Relaxed structures from a DFT study of interstitial H in a stack of monoclinic HfO2(010) between Mo(110) electrodes with 5.6 more O per nm²

They can include metastable forms and reference structures, such as a clean host or a free molecule. Learned potentials proposed many of the starting structures, and made any amorphous part.

A periodic cell (HHf56Mo75O124), relaxed in r2SCAN:
256
Lattice="10.59 0 0 -1.6816 10.0883 0 -0.1836 -0.7258 30.254" pbc="T T T"
Mo 4.964 2.482 0.048
Mo 7.854 5.641 0.009
Mo 7.551 0.49 0.107
Mo 7.622 3.086 0.089
Mo -0.222 3.837 0.122
Mo -0.072 6.458 0.069
Mo 8.101 8.354 0.079
Mo 0.174 9.118 0.115
Mo 6.163 1.386 2.144
Mo 3.739 3.438 2.137
Mo 3.981 6.124 2.122
Mo 4.213 8.789 2.114
Mo 0.759 0.047 2.167
Mo 3.465 0.721 2.164
Mo 8.945 2.095 2.239
Mo 1.01 2.716 2.171
Mo 6.434 4.107 2.239
Mo 9.121 4.778 2.242
Mo 1.283 5.448 2.217
Mo 6.65 6.782 2.212
Mo -1.193 7.421 2.223
Mo 1.514 8.103 2.204
Mo 6.973 9.495 2.154
Mo 7.401 0.412 4.381
Mo 10.102 1.074 4.394
Mo 2.241 1.754 4.379
Mo 4.934 2.42 4.368
Mo 7.651 3.101 4.383
Mo -0.21 3.772 4.429
Mo 2.504 4.461 4.381
Mo 5.181 5.11 4.4
Mo 7.915 5.782 4.428
Mo 0.039 6.451 4.434
Mo 2.761 7.143 4.398
Mo 5.464 7.801 4.387
Mo 8.183 8.477 4.427
Mo 0.293 9.138 4.416
Mo 3.014 9.814 4.364
Mo 6.192 1.391 6.514
Mo 1.055 2.774 6.54
Mo 0.761 0.041 6.647
Mo 3.486 0.751 6.588
Mo 8.907 2.068 6.603
Mo 3.72 3.447 6.637
Mo 6.395 4.096 6.558
Mo 9.163 4.777 6.62
Mo 6.666 6.786 6.619
Mo 1.513 8.146 6.624
Mo 4.238 8.82 6.605
Mo 6.949 9.457 6.618
Mo 1.264 5.472 6.667
Mo 3.958 6.138 6.657
Mo -1.209 7.432 6.685
Mo 3.046 9.854 8.642
Mo 10.193 1.3 8.67
Mo 5.018 2.382 8.714
Mo 7.582 2.955 8.678
Mo 7.854 5.636 8.726
Mo 0.233 9.194 8.736
Mo 7.382 0.394 8.832
Mo 2.237 1.74 8.781
Mo 2.415 4.307 8.823
Mo 5.271 5.11 8.827
Mo 5.441 7.801 8.834
Mo -0.199 3.902 8.856
Mo 0.071 6.543 8.924
Mo 2.693 7.25 8.88
Mo 7.989 8.447 8.909
O 9.313 0.103 9.989
O 3.552 5.457 10.065
O 9.425 5.413 10.2
O -0.977 8.132 10.286
O 2.126 0.255 10.634
O -0.246 2.538 10.552
O 2.395 2.903 10.555
O 6.53 5.293 10.608
O 4.061 7.916 10.556
O 6.796 7.886 10.593
O 5.002 2.804 10.695
O 7.761 2.957 10.686
O 1.355 7.129 10.66
O 7.007 0.381 10.953
Hf 8.796 1.427 11.527
Hf 3.657 1.476 11.481
Hf 8.077 6.471 11.479
Hf 2.921 6.458 11.727
Hf 0.293 8.681 11.887
Hf 0.977 3.437 11.959
Hf 6.339 3.657 11.96
Hf 5.465 8.748 11.969
O 2.072 9.72 12.493
O 2.625 4.691 12.634
O 8.876 -0.283 12.709
O 7.979 4.838 12.718
O -1.176 7.369 12.911
O 2.255 2.2 13.063
O -0.407 2.257 13.066
O 4.891 2.294 13.121
O 6.766 7.32 13.13
O 4.118 7.386 13.106
O 7.55 2.317 13.155
O 1.49 7.362 13.18
O 0.076 4.774 13.315
O 1.029 -0.318 13.416
O 5.316 4.818 13.37
O 6.296 -0.302 13.579
Hf 3.671 3.694 14.108
Hf 8.973 3.739 14.064
Hf 8.169 8.718 14.057
Hf 2.858 8.785 14.149
Hf 0.156 6.462 14.53
Hf 0.982 1.371 14.575
Hf 6.259 1.447 14.58
Hf 5.47 6.473 14.557
O 4.497 0.409 15.238
O 3.708 5.425 15.227
O 9.023 5.43 15.232
O 9.856 0.349 15.28
O 2.394 2.8 15.584
O 7.695 2.884 15.609
O 6.901 7.893 15.636
O -0.248 2.841 15.662
O 5.038 2.853 15.725
O -1.045 7.861 15.67
O 1.599 7.868 15.651
O 4.235 7.861 15.704
O 1.07 5.411 16.02
O 1.891 0.37 16.102
O 7.195 0.427 16.13
O 6.362 5.435 16.068
Hf 3.632 1.447 16.746
Hf 8.914 1.589 16.664
Hf 2.81 6.463 16.715
Hf 8.115 6.464 16.713
H 7.964 9.458 16.881
Hf 1.062 3.687 17.139
Hf 5.478 8.711 17.121
Hf 6.334 3.7 17.17
Hf 0.263 8.702 17.157
O 9.122 -0.354 17.661
O 3.688 -0.317 17.822
O 2.805 4.718 17.805
O 8.1 4.735 17.822
O -0.369 2.303 18.172
O 4.933 2.295 18.224
O -1.19 7.328 18.189
O 4.095 7.34 18.2
O 2.272 2.295 18.275
O 7.591 2.29 18.263
O 1.462 7.322 18.293
O 6.748 7.398 18.293
O 1.036 -0.346 18.687
O 6.384 -0.333 18.691
O 0.17 4.728 18.651
O 5.449 4.749 18.663
Hf 3.707 3.696 19.329
Hf 9.011 3.695 19.321
Hf 2.887 8.722 19.329
Hf 8.226 8.664 19.402
Hf 1.001 1.409 19.736
Hf 6.306 1.423 19.758
Hf 0.187 6.449 19.758
Hf 5.457 6.484 19.758
O 9.799 0.378 20.337
O 4.563 0.373 20.41
O 3.706 5.438 20.404
O 9.009 5.436 20.401
O 2.432 2.803 20.788
O 7.722 2.816 20.769
O 1.598 7.863 20.792
O 6.893 7.858 20.81
O -0.219 2.8 20.854
O 5.072 2.816 20.867
O -1.053 7.86 20.865
O 4.245 7.858 20.891
O 1.074 5.409 21.247
O 6.356 5.423 21.241
O 1.891 0.378 21.26
O 7.195 0.383 21.271
Hf 3.649 1.418 21.912
Hf 8.943 1.43 21.909
Hf 2.81 6.474 21.936
Hf 8.095 6.461 21.93
Hf 1.074 3.652 22.344
Hf 6.353 3.68 22.333
Hf 0.246 8.726 22.362
Hf 5.514 8.729 22.369
O 3.654 -0.309 23.033
O 8.965 -0.31 23
O 2.814 4.721 22.993
O 8.103 4.724 22.971
O -0.345 2.272 23.371
O 4.932 2.282 23.369
O 7.586 2.285 23.412
O 1.447 7.329 23.432
O 4.082 7.346 23.425
O 6.736 7.331 23.444
O -1.197 7.35 23.376
O 2.295 2.279 23.473
O 6.278 -0.307 23.834
O 0.171 4.727 23.805
O 5.454 4.726 23.826
O 1.049 -0.314 23.867
Hf 3.709 3.676 24.493
Hf 9.017 3.69 24.47
Hf 8.202 8.749 24.489
Hf 2.886 8.76 24.552
Hf 6.28 1.448 24.922
Hf 0.179 6.436 24.922
Hf 5.467 6.448 24.95
Hf 1.047 1.398 25.007
O 3.739 5.366 25.627
O 9.019 5.428 25.568
O 9.958 0.323 25.682
O 4.614 0.365 25.726
O 7.688 2.871 25.883
O 1.606 7.802 25.918
O 6.94 7.87 25.913
O -0.259 2.812 25.988
O 5.085 2.826 26.009
O 2.389 2.876 25.984
O -1.009 7.859 26.076
O 4.261 7.78 26.172
O 7.302 0.333 26.261
O 1.041 5.403 26.433
O 6.41 5.472 26.414
O 2.092 0.364 26.476
Hf 8.88 1.515 27.043
Hf 2.794 6.361 27.134
Hf 8.173 6.508 27.136
Hf 3.684 1.673 27.162
Hf 5.69 8.757 27.387
Hf 6.421 3.745 27.529
Hf 0.311 8.651 27.452
Hf 0.863 3.622 27.608
O 8.088 4.831 28.224
O 7.386 2.18 28.313
O 8.709 -0.095 28.381
O 1.99 7.801 28.434
O -0.468 2.233 28.494
O 2.164 2.347 28.51
O 4.718 3.062 28.498
O 2.141 4.945 28.542
O 6.809 7.38 28.483
O -0.871 7.201 28.62
O 3.944 0.474 28.827
O 4.216 6.066 28.822
O 1.088 -0.269 28.925
O 4.493 8.794 29.029
Mo 9.915 0.38 30.077
Mo 2.103 1.011 30.214
Mo 2.18 3.663 30.242
Mo 5.011 4.457 30.168
Mo 2.476 6.347 30.174
Mo 5.382 7.069 30.181
Mo 2.654 8.994 30.185

A periodic cell (HHf56Mo75O124), relaxed in r2SCAN:
256
Lattice="10.59 0 0 -1.6816 10.0883 0 -0.1836 -0.7258 30.254" pbc="T T T"
Mo 4.98 2.488 0.046
Mo 7.86 5.641 0.005
Mo 7.564 0.495 0.098
Mo 7.634 3.088 0.086
Mo -0.204 3.833 0.122
Mo -0.065 6.457 0.066
Mo 8.123 8.346 0.053
Mo 0.202 9.109 0.108
Mo 6.177 1.387 2.147
Mo 3.75 3.438 2.133
Mo 3.992 6.122 2.12
Mo 4.224 8.789 2.113
Mo 6.988 9.496 2.145
Mo 0.772 0.044 2.152
Mo 3.482 0.723 2.167
Mo 8.959 2.093 2.236
Mo 1.023 2.718 2.172
Mo 6.447 4.108 2.24
Mo 9.133 4.777 2.24
Mo 1.295 5.448 2.218
Mo 6.662 6.787 2.209
Mo -1.18 7.422 2.219
Mo 1.527 8.101 2.203
Mo 7.413 0.411 4.381
Mo 10.111 1.073 4.394
Mo 2.25 1.752 4.379
Mo 4.946 2.422 4.367
Mo 7.662 3.103 4.385
Mo -0.201 3.77 4.428
Mo 2.511 4.46 4.381
Mo 5.189 5.108 4.399
Mo 7.924 5.782 4.428
Mo 0.046 6.449 4.434
Mo 2.772 7.144 4.4
Mo 5.477 7.801 4.382
Mo 8.195 8.479 4.423
Mo 0.303 9.139 4.413
Mo 3.025 9.814 4.361
Mo 6.202 1.389 6.511
Mo 1.062 2.774 6.542
Mo 0.775 0.042 6.647
Mo 3.498 0.755 6.584
Mo 8.918 2.071 6.608
Mo 3.724 3.443 6.644
Mo 6.399 4.095 6.562
Mo 9.165 4.781 6.625
Mo 6.672 6.782 6.611
Mo 1.524 8.141 6.623
Mo 4.245 8.821 6.609
Mo 6.957 9.45 6.619
Mo 1.27 5.466 6.66
Mo 3.963 6.135 6.653
Mo -1.199 7.435 6.679
Mo 3.063 9.844 8.638
Mo 10.209 1.303 8.676
Mo 5.02 2.372 8.723
Mo 7.569 2.95 8.694
Mo 7.855 5.637 8.733
Mo 0.263 9.199 8.732
Mo 7.408 0.401 8.83
Mo 2.247 1.733 8.8
Mo 2.401 4.316 8.825
Mo 5.264 5.121 8.835
Mo -0.21 3.913 8.864
Mo 2.696 7.232 8.889
Mo 5.446 7.773 8.851
Mo 8.007 8.438 8.895
Mo 0.071 6.557 8.952
O 9.309 0.098 9.962
O 3.537 5.457 10.067
O 9.407 5.429 10.199
O -0.91 8.153 10.194
O -0.26 2.54 10.532
O 2.368 2.911 10.546
O 4.051 7.917 10.518
O 6.789 7.85 10.549
O 2.152 0.259 10.614
O 6.501 5.257 10.575
O 1.366 7.106 10.634
O 4.974 2.76 10.695
O 7.738 2.937 10.674
O 6.999 0.364 10.905
Hf 8.798 1.419 11.549
Hf 8.025 6.418 11.544
Hf 3.613 1.495 11.57
Hf 2.898 6.439 11.766
Hf 0.275 8.7 11.93
Hf 0.95 3.414 12.012
Hf 6.306 3.618 11.993
Hf 5.452 8.744 11.973
O 2.055 9.731 12.522
O 2.595 4.682 12.649
O 7.192 9.749 12.615
O 7.918 4.807 12.717
O -1.194 7.36 12.836
O -0.431 2.244 13.043
O 2.244 2.202 13.096
O 4.887 2.282 13.133
O 7.542 2.289 13.133
O 6.737 7.298 13.096
O 4.101 7.387 13.093
O 1.469 7.367 13.163
O 0.037 4.774 13.267
O 5.271 4.816 13.332
O 0.994 -0.321 13.376
O 6.313 -0.31 13.551
Hf 8.161 8.698 14.043
Hf 3.666 3.672 14.147
Hf 8.952 3.694 14.116
Hf 2.873 8.776 14.191
Hf 0.164 6.417 14.547
Hf 6.317 1.423 14.631
Hf 5.465 6.461 14.582
Hf 0.915 1.33 14.722
O 9.727 0.36 15.084
O 3.715 5.402 15.235
O 8.99 5.458 15.177
O 4.632 0.37 15.299
O 2.389 2.762 15.623
O 7.705 2.824 15.627
O -0.315 3.01 15.587
O -1.029 7.849 15.622
O 1.634 7.8 15.646
O 6.902 7.859 15.596
O 5.038 2.84 15.709
O 4.259 7.84 15.704
O 2.139 0.172 15.858
O 1.072 5.371 16.009
O 6.374 5.398 16.034
O 7.235 0.396 16.123
H 0.474 1.299 16.642
Hf 3.649 1.416 16.733
Hf 9.058 1.429 16.721
Hf 2.816 6.436 16.734
Hf 8.113 6.482 16.696
Hf 1.023 3.613 17.132
Hf 0.266 8.695 17.134
Hf 5.548 8.743 17.149
Hf 6.372 3.667 17.159
O 3.658 -0.315 17.849
O 9.005 -0.321 17.797
O 2.778 4.688 17.809
O 8.094 4.752 17.809
O 4.939 2.279 18.214
O -1.189 7.338 18.172
O 4.096 7.328 18.212
O 2.281 2.257 18.275
O 7.587 2.302 18.284
O -0.404 2.365 18.294
O 1.46 7.321 18.282
O 6.752 7.338 18.269
O 1.032 -0.314 18.638
O 0.157 4.749 18.636
O 5.446 4.732 18.649
O 6.326 -0.334 18.683
Hf 3.707 3.685 19.302
Hf 8.981 3.718 19.312
Hf 2.884 8.721 19.315
Hf 8.191 8.722 19.296
Hf 0.997 1.417 19.742
Hf 6.311 1.423 19.74
Hf 0.172 6.455 19.739
Hf 5.455 6.474 19.732
O 4.572 0.364 20.429
O 9.86 0.37 20.407
O 3.708 5.423 20.402
O 9.009 5.452 20.409
O 2.433 2.81 20.793
O 7.723 2.822 20.793
O 1.6 7.865 20.796
O 6.886 7.874 20.782
O -0.221 2.819 20.893
O 5.079 2.812 20.865
O 4.243 7.846 20.898
O -1.047 7.869 20.867
O 1.076 5.417 21.249
O 6.361 5.43 21.236
O 1.914 0.381 21.259
O 7.218 0.381 21.254
Hf 3.658 1.419 21.893
Hf 8.957 1.436 21.894
Hf 2.812 6.473 21.91
Hf 8.098 6.493 21.892
Hf 1.077 3.661 22.33
Hf 6.363 3.69 22.312
Hf 0.239 8.722 22.331
Hf 5.519 8.732 22.339
O 3.649 -0.298 23.043
O 8.95 -0.294 23.023
O 2.817 4.733 23.001
O 8.102 4.747 22.972
O -0.343 2.268 23.397
O 4.933 2.289 23.374
O 7.586 2.299 23.425
O 1.443 7.337 23.437
O 4.076 7.347 23.436
O 6.729 7.342 23.442
O -1.204 7.354 23.388
O 2.296 2.289 23.484
O 6.272 -0.304 23.828
O 0.168 4.728 23.813
O 5.452 4.73 23.831
O 1.04 -0.312 23.865
Hf 9.006 3.699 24.447
Hf 3.708 3.682 24.475
Hf 2.877 8.767 24.523
Hf 8.192 8.758 24.469
Hf 6.279 1.451 24.9
Hf 0.171 6.441 24.898
Hf 5.459 6.455 24.926
Hf 1.033 1.403 24.978
O 3.736 5.362 25.639
O 9.013 5.429 25.573
O 9.962 0.319 25.7
O 4.617 0.364 25.738
O 7.687 2.877 25.894
O 1.607 7.806 25.925
O 6.939 7.873 25.915
O -0.264 2.817 25.992
O 5.085 2.826 26.013
O 2.383 2.88 26.003
O -1.015 7.852 26.095
O 4.26 7.775 26.191
O 7.303 0.344 26.268
O 1.035 5.414 26.438
O 6.404 5.481 26.421
O 2.097 0.366 26.479
Hf 8.887 1.521 27.035
Hf 3.69 1.668 27.144
Hf 2.791 6.371 27.117
Hf 8.162 6.503 27.115
Hf 0.307 8.657 27.419
Hf 5.689 8.762 27.367
Hf 6.423 3.741 27.503
Hf 0.887 3.613 27.568
O 8.084 4.836 28.232
O 7.4 2.193 28.327
O 8.705 -0.089 28.397
O -0.448 2.232 28.495
O 2.174 2.347 28.523
O 4.732 3.062 28.505
O 2.149 4.944 28.538
O 6.806 7.387 28.49
O 1.969 7.802 28.459
O -0.888 7.207 28.666
O 3.944 0.484 28.845
O 4.218 6.068 28.834
O 1.111 -0.276 28.928
O 4.501 8.793 29.032
Mo 9.93 0.384 30.071
Mo 2.132 1.004 30.201
Mo 2.183 3.666 30.23
Mo 5.018 4.466 30.168
Mo 2.483 6.346 30.164
Mo 5.395 7.075 30.173
Mo 2.672 9.002 30.189

A periodic cell (HHf56Mo75O124), relaxed in r2SCAN:
256
Lattice="10.59 0 0 -1.6816 10.0883 0 -0.1836 -0.7258 30.254" pbc="T T T"
Mo 4.964 2.48 0.042
Mo 7.854 5.641 0.004
Mo 7.551 0.49 0.1
Mo 7.621 3.085 0.084
Mo -0.222 3.835 0.117
Mo -0.073 6.457 0.064
Mo 8.104 8.35 0.066
Mo 0.177 9.115 0.109
Mo 6.164 1.382 2.139
Mo 3.74 3.434 2.131
Mo 3.982 6.12 2.117
Mo 4.215 8.785 2.108
Mo 6.975 9.49 2.147
Mo 0.76 0.042 2.158
Mo 3.468 0.717 2.16
Mo 8.948 2.09 2.233
Mo 1.012 2.712 2.166
Mo 6.435 4.102 2.233
Mo 9.123 4.773 2.238
Mo 1.284 5.444 2.211
Mo 6.652 6.779 2.205
Mo -1.191 7.416 2.218
Mo 1.516 8.099 2.199
Mo 7.405 0.404 4.375
Mo 10.104 1.066 4.389
Mo 2.244 1.745 4.373
Mo 4.937 2.413 4.363
Mo 7.654 3.093 4.378
Mo -0.206 3.764 4.422
Mo 2.507 4.454 4.376
Mo 5.184 5.102 4.394
Mo 7.918 5.775 4.423
Mo 0.042 6.443 4.428
Mo 2.764 7.135 4.392
Mo 5.468 7.793 4.382
Mo 8.186 8.469 4.42
Mo 0.296 9.13 4.41
Mo 3.017 9.807 4.359
Mo 6.197 1.38 6.51
Mo 1.059 2.763 6.535
Mo 0.765 0.03 6.641
Mo 3.492 0.742 6.583
Mo 8.912 2.056 6.598
Mo 3.725 3.437 6.631
Mo 6.4 4.083 6.552
Mo 9.169 4.764 6.613
Mo 6.671 6.775 6.613
Mo 1.519 8.136 6.617
Mo 4.244 8.808 6.599
Mo 6.954 9.445 6.615
Mo 1.27 5.461 6.66
Mo 3.963 6.127 6.652
Mo -1.203 7.42 6.679
Mo 3.052 9.841 8.637
Mo 10.195 1.284 8.665
Mo 5.027 2.369 8.71
Mo 7.59 2.936 8.678
Mo 7.859 5.616 8.712
Mo 0.242 9.185 8.729
Mo 7.39 0.377 8.826
Mo 2.241 1.729 8.775
Mo -0.188 3.886 8.848
Mo 2.421 4.295 8.819
Mo 5.276 5.094 8.821
Mo 5.452 7.787 8.831
Mo 0.081 6.531 8.917
Mo 2.699 7.239 8.876
Mo 7.996 8.43 8.906
O 9.335 0.078 9.996
O 3.56 5.445 10.059
O 9.441 5.385 10.189
O -0.954 8.119 10.263
O -0.242 2.522 10.549
O 2.132 0.245 10.631
O 2.406 2.889 10.555
O 6.532 5.258 10.61
O 4.077 7.901 10.555
O 6.81 7.866 10.598
O 5.019 2.791 10.688
O 7.765 2.933 10.693
O 1.367 7.113 10.66
O 7.022 0.359 10.955
Hf 8.801 1.405 11.512
Hf 3.675 1.459 11.462
Hf 8.075 6.412 11.453
Hf 2.935 6.448 11.723
Hf 0.976 3.43 11.944
Hf 0.313 8.67 11.878
Hf 6.347 3.629 11.977
Hf 5.47 8.732 11.974
O 2.083 9.704 12.484
O 2.625 4.68 12.623
O 7.998 4.79 12.724
O 8.883 -0.305 12.752
O -1.151 7.305 12.872
O 2.262 2.187 13.049
O -0.402 2.229 13.068
O 4.893 2.29 13.113
O 6.784 7.266 13.102
O 4.131 7.38 13.102
O 7.564 2.274 13.177
O 1.505 7.346 13.183
O 0.094 4.728 13.344
O 5.319 4.81 13.367
O -0.652 9.728 13.418
O 6.294 -0.306 13.584
Hf 8.204 8.543 14.021
Hf 3.677 3.7 14.104
Hf 8.973 3.708 14.109
Hf 2.863 8.773 14.161
H 9.131 0.63 14.309
Hf 1.027 1.388 14.529
Hf 0.184 6.427 14.534
Hf 6.235 1.448 14.594
Hf 5.459 6.469 14.572
O 9.692 0.385 15.079
O 4.449 0.413 15.224
O 3.702 5.427 15.225
O 9.03 5.416 15.239
O 2.394 2.796 15.565
O 7.698 2.846 15.638
O -1.052 7.849 15.621
O 6.899 7.856 15.589
O -0.239 2.746 15.697
O 5.024 2.851 15.72
O 1.586 7.863 15.655
O 4.238 7.862 15.709
O 1.075 5.392 16.02
O 1.795 0.377 16.098
O 7.156 0.422 16.127
O 6.359 5.414 16.057
Hf 2.81 6.473 16.727
Hf 8.101 6.467 16.719
Hf 3.606 1.452 16.751
Hf 8.882 1.494 16.804
Hf 1.041 3.677 17.149
Hf 0.218 8.708 17.15
Hf 5.522 8.74 17.148
Hf 6.331 3.695 17.165
O 3.636 -0.309 17.808
O 8.998 -0.309 17.751
O 2.795 4.717 17.802
O 8.089 4.735 17.822
O -0.384 2.311 18.223
O 4.912 2.293 18.212
O -1.203 7.348 18.166
O 4.085 7.344 18.206
O 2.254 2.298 18.268
O 7.57 2.297 18.28
O 1.444 7.331 18.284
O 6.739 7.353 18.266
O 0.154 4.745 18.641
O 1.022 -0.326 18.687
O 6.314 -0.322 18.678
O 5.441 4.745 18.661
Hf 3.698 3.704 19.325
Hf 9 3.715 19.335
Hf 2.863 8.732 19.313
Hf 8.169 8.737 19.308
Hf 5.443 6.492 19.749
Hf 0.991 1.418 19.758
Hf 6.281 1.422 19.766
Hf 0.165 6.476 19.759
O 4.54 0.38 20.411
O 9.823 0.392 20.386
O 3.697 5.441 20.403
O 8.999 5.451 20.398
O 2.422 2.813 20.787
O 7.71 2.827 20.774
O 1.581 7.876 20.788
O 6.871 7.883 20.776
O -0.229 2.827 20.868
O 5.063 2.823 20.865
O -1.068 7.873 20.858
O 4.223 7.866 20.887
O 1.063 5.424 21.24
O 6.348 5.44 21.233
O 1.89 0.39 21.268
O 7.189 0.39 21.258
Hf 3.638 1.427 21.915
Hf 8.936 1.445 21.91
Hf 2.796 6.488 21.926
Hf 8.083 6.5 21.904
Hf 1.065 3.671 22.342
Hf 6.35 3.702 22.326
Hf 0.224 8.729 22.348
Hf 5.502 8.737 22.355
O 3.64 -0.298 23.035
O 8.94 -0.292 23.011
O 2.805 4.736 22.991
O 8.096 4.75 22.961
O -0.355 2.284 23.376
O 4.922 2.296 23.368
O 7.573 2.306 23.413
O 1.432 7.339 23.427
O 6.722 7.346 23.432
O -1.213 7.363 23.376
O 4.069 7.357 23.424
O 2.284 2.294 23.474
O 6.263 -0.294 23.823
O 0.161 4.74 23.805
O 5.445 4.739 23.824
O 1.031 -0.302 23.861
Hf 3.699 3.688 24.487
Hf 9.002 3.708 24.459
Hf 2.873 8.771 24.541
Hf 8.187 8.763 24.481
Hf 6.27 1.458 24.913
Hf 0.167 6.45 24.914
Hf 5.457 6.46 24.941
Hf 1.033 1.408 25
O 3.73 5.376 25.625
O 9.007 5.44 25.565
O 9.952 0.33 25.686
O 4.608 0.373 25.726
O 7.678 2.883 25.882
O 1.598 7.811 25.914
O 6.931 7.878 25.907
O -0.27 2.824 25.984
O 5.075 2.836 26.006
O 2.379 2.886 25.986
O -1.02 7.867 26.078
O 4.252 7.788 26.172
O 7.295 0.343 26.256
O 1.03 5.416 26.432
O 6.399 5.483 26.413
O 2.085 0.371 26.471
Hf 8.873 1.526 27.037
Hf 2.785 6.37 27.128
Hf 8.162 6.515 27.128
Hf 3.677 1.678 27.154
Hf 0.303 8.659 27.441
Hf 5.682 8.767 27.377
Hf 6.413 3.752 27.519
Hf 0.861 3.626 27.595
O 8.081 4.837 28.22
O 7.38 2.188 28.312
O 8.701 -0.087 28.379
O 1.977 7.804 28.436
O -0.469 2.237 28.489
O 2.158 2.349 28.509
O 4.715 3.062 28.497
O 2.139 4.947 28.535
O 6.801 7.389 28.48
O -0.882 7.206 28.626
O 3.937 0.476 28.824
O 4.212 6.068 28.819
O 1.087 -0.269 28.922
O 4.489 8.794 29.026
Mo 9.913 0.379 30.072
Mo 2.109 1.008 30.205
Mo 2.178 3.663 30.235
Mo 5.009 4.459 30.164
Mo 2.477 6.345 30.168
Mo 5.383 7.069 30.173
Mo 2.654 8.997 30.182
